Relaxed structures from a DFT study of CNH2 adsorbed on Si-terminated ZrSi2(021) (axes c < a < b)

They can include metastable forms and reference structures, such as a clean host or a free molecule. Learned potentials proposed many of the starting structures, and made any amorphous part.

A slab (CH2NSi36Zr18), relaxed in rev-vdW-DF2 with the first 30 atoms held:
58
Lattice="9.9472 0 0 -3.7619 9.2084 0 0 0 25" pbc="T T F"
Si 2.498 0.55 6
Si 4.559 3.619 6
Si 6.621 6.689 6
Si 7.399 1.712 6.352
Si -0.487 4.781 6.352
Si 1.575 7.851 6.352
Zr 9.669 0.187 7.045
Zr 1.783 3.256 7.045
Zr 3.845 6.326 7.045
Zr 4.782 1.242 7.301
Zr 6.844 4.311 7.301
Zr -1.041 7.381 7.301
Si -0.833 2.787 7.994
Si 1.229 5.856 7.994
Si 3.291 8.926 7.994
Si 2.007 0.879 8.345
Si 4.068 3.949 8.345
Si 6.13 7.018 8.345
Si 5.917 2.707 9.291
Si -1.969 5.777 9.291
Si 0.093 8.846 9.291
Si 8.756 0.8 9.642
Si 0.871 3.869 9.642
Si 2.932 6.939 9.642
Zr 3.141 2.345 10.335
Zr 5.202 5.414 10.335
Zr -2.683 8.484 10.335
Zr 6.14 0.33 10.591
Zr 8.202 3.4 10.591
Zr 0.316 6.469 10.591
Si 0.507 1.883 11.277
Si 2.577 4.952 11.289
Si 4.636 8.017 11.286
Si 5.415 3.055 11.649
Si -2.478 6.113 11.646
Si -0.428 9.188 11.665
Si 7.228 1.808 12.602
Si -0.627 4.898 12.597
Si 1.387 7.983 12.621
Si 2.237 2.948 13.009
Si 4.344 6.004 12.958
Si -3.575 9.083 13.021
Zr 4.546 1.427 13.613
Zr 6.64 4.46 13.612
Zr -1.313 7.522 13.624
Zr -0.419 2.502 13.889
Zr 1.726 5.635 13.936
Zr 3.701 8.549 13.931
Si 3.959 4.013 14.405
Si 1.784 1.038 14.533
Si 5.968 7.12 14.499
Si 6.99 1.929 14.934
Si -0.838 5.071 14.932
Si 0.954 8.271 15.047
C 2.491 7.336 15.418
N 2.529 6.198 16.214
H 3.45 5.831 16.471
H 1.818 6.052 16.937

A slab (CH2NSi36Zr18), relaxed in rev-vdW-DF2 with the first 30 atoms held:
58
Lattice="9.9472 0 0 -3.7619 9.2084 0 0 0 25" pbc="T T F"
Si 2.498 0.55 6
Si 4.559 3.619 6
Si 6.621 6.689 6
Si 7.399 1.712 6.352
Si -0.487 4.781 6.352
Si 1.575 7.851 6.352
Zr 9.669 0.187 7.045
Zr 1.783 3.256 7.045
Zr 3.845 6.326 7.045
Zr 4.782 1.242 7.301
Zr 6.844 4.311 7.301
Zr -1.041 7.381 7.301
Si -0.833 2.787 7.994
Si 1.229 5.856 7.994
Si 3.291 8.926 7.994
Si 2.007 0.879 8.345
Si 4.068 3.949 8.345
Si 6.13 7.018 8.345
Si 5.917 2.707 9.291
Si -1.969 5.777 9.291
Si 0.093 8.846 9.291
Si 8.756 0.8 9.642
Si 0.871 3.869 9.642
Si 2.932 6.939 9.642
Zr 3.141 2.345 10.335
Zr 5.202 5.414 10.335
Zr -2.683 8.484 10.335
Zr 6.14 0.33 10.591
Zr 8.202 3.4 10.591
Zr 0.316 6.469 10.591
Si 0.511 1.887 11.283
Si 2.586 4.945 11.311
Si 4.632 8.022 11.284
Si -2.479 6.134 11.645
Si -0.43 9.184 11.645
Si 5.413 3.046 11.655
Si 7.237 1.82 12.566
Si -0.662 4.905 12.598
Si 1.394 7.966 12.598
Si 2.251 2.93 12.995
Si 4.324 6.017 12.996
Si -3.587 9.091 12.996
Zr 4.548 1.396 13.645
Zr 6.613 4.471 13.645
Zr -1.287 7.546 13.639
Zr -0.425 2.508 13.878
Zr 1.656 5.569 13.891
Zr 3.703 8.653 13.879
Si 1.78 0.991 14.519
Si 5.942 7.186 14.519
Si 3.862 4.088 14.606
Si -0.871 5.054 14.943
Si 1.177 8.103 14.943
Si 6.969 2.003 15.023
C 5.334 3.097 15.175
N 5.81 2.776 16.558
H 5.175 2.179 17.101
H 6.115 3.588 17.107

A slab (CH2NSi36Zr18), relaxed in rev-vdW-DF2 with the first 30 atoms held:
58
Lattice="9.9472 0 0 -3.7619 9.2084 0 0 0 25" pbc="T T F"
Si 2.498 0.55 6
Si 4.559 3.619 6
Si 6.621 6.689 6
Si 7.399 1.712 6.352
Si -0.487 4.781 6.352
Si 1.575 7.851 6.352
Zr 9.669 0.187 7.045
Zr 1.783 3.256 7.045
Zr 3.845 6.326 7.045
Zr 4.782 1.242 7.301
Zr 6.844 4.311 7.301
Zr -1.041 7.381 7.301
Si -0.833 2.787 7.994
Si 1.229 5.856 7.994
Si 3.291 8.926 7.994
Si 2.007 0.879 8.345
Si 4.068 3.949 8.345
Si 6.13 7.018 8.345
Si 5.917 2.707 9.291
Si -1.969 5.777 9.291
Si 0.093 8.846 9.291
Si 8.756 0.8 9.642
Si 0.871 3.869 9.642
Si 2.932 6.939 9.642
Zr 3.141 2.345 10.335
Zr 5.202 5.414 10.335
Zr -2.683 8.484 10.335
Zr 6.14 0.33 10.591
Zr 8.202 3.4 10.591
Zr 0.316 6.469 10.591
Si 0.511 1.893 11.278
Si 2.59 4.936 11.31
Si 4.635 8.04 11.268
Si -2.482 6.147 11.649
Si 5.393 3.055 11.67
Si -0.424 9.191 11.653
Si 7.213 1.825 12.598
Si -0.663 4.913 12.587
Si 1.4 7.949 12.592
Si 2.241 2.904 13.014
Si 4.366 6.047 12.98
Si -3.602 9.092 12.97
Zr 6.637 4.51 13.618
Zr -1.287 7.553 13.65
Zr 4.51 1.355 13.694
Zr -0.418 2.516 13.847
Zr 1.664 5.543 13.882
Zr 3.697 8.641 13.88
Si 1.728 0.954 14.537
Si 3.963 4.165 14.492
Si 5.945 7.218 14.538
Si -0.862 5.06 14.93
Si 1.182 8.058 14.932
Si 6.999 2.083 14.975
C 5.254 2.963 15.25
N 4.486 2.018 16.046
H 3.622 2.377 16.47
H 5.02 1.435 16.7

A slab (CH2NSi36Zr18), relaxed in rev-vdW-DF2 with the first 30 atoms held:
58
Lattice="9.9472 0 0 -3.7619 9.2084 0 0 0 25" pbc="T T F"
Si 2.498 0.55 6
Si 4.559 3.619 6
Si 6.621 6.689 6
Si 7.399 1.712 6.352
Si -0.487 4.781 6.352
Si 1.575 7.851 6.352
Zr 9.669 0.187 7.045
Zr 1.783 3.256 7.045
Zr 3.845 6.326 7.045
Zr 4.782 1.242 7.301
Zr 6.844 4.311 7.301
Zr -1.041 7.381 7.301
Si -0.833 2.787 7.994
Si 1.229 5.856 7.994
Si 3.291 8.926 7.994
Si 2.007 0.879 8.345
Si 4.068 3.949 8.345
Si 6.13 7.018 8.345
Si 5.917 2.707 9.291
Si -1.969 5.777 9.291
Si 0.093 8.846 9.291
Si 8.756 0.8 9.642
Si 0.871 3.869 9.642
Si 2.932 6.939 9.642
Zr 3.141 2.345 10.335
Zr 5.202 5.414 10.335
Zr -2.683 8.484 10.335
Zr 6.14 0.33 10.591
Zr 8.202 3.4 10.591
Zr 0.316 6.469 10.591
Si 0.516 1.89 11.28
Si 2.569 4.946 11.28
Si 4.629 8.027 11.26
Si -2.453 6.102 11.645
Si 5.399 3.049 11.658
Si -0.419 9.196 11.658
Si 7.234 1.823 12.596
Si -0.64 4.884 12.597
Si 1.409 7.962 12.596
Si 2.278 2.924 13.014
Si 4.311 5.981 13.001
Si -3.544 9.095 13.001
Zr 4.573 1.383 13.634
Zr 6.631 4.424 13.63
Zr -1.226 7.536 13.629
Zr -0.382 2.486 13.865
Zr 1.678 5.553 13.865
Zr 3.733 8.628 13.891
Si 6.069 7.059 14.417
Si 1.834 0.998 14.547
Si 3.894 4.064 14.547
Si 7.025 1.976 14.934
Si -0.853 5.028 14.936
Si 1.19 8.097 14.933
C 4.93 7.843 15.655
N 4.981 7.837 16.967
H 5.712 7.358 17.501
H 4.276 8.329 17.52
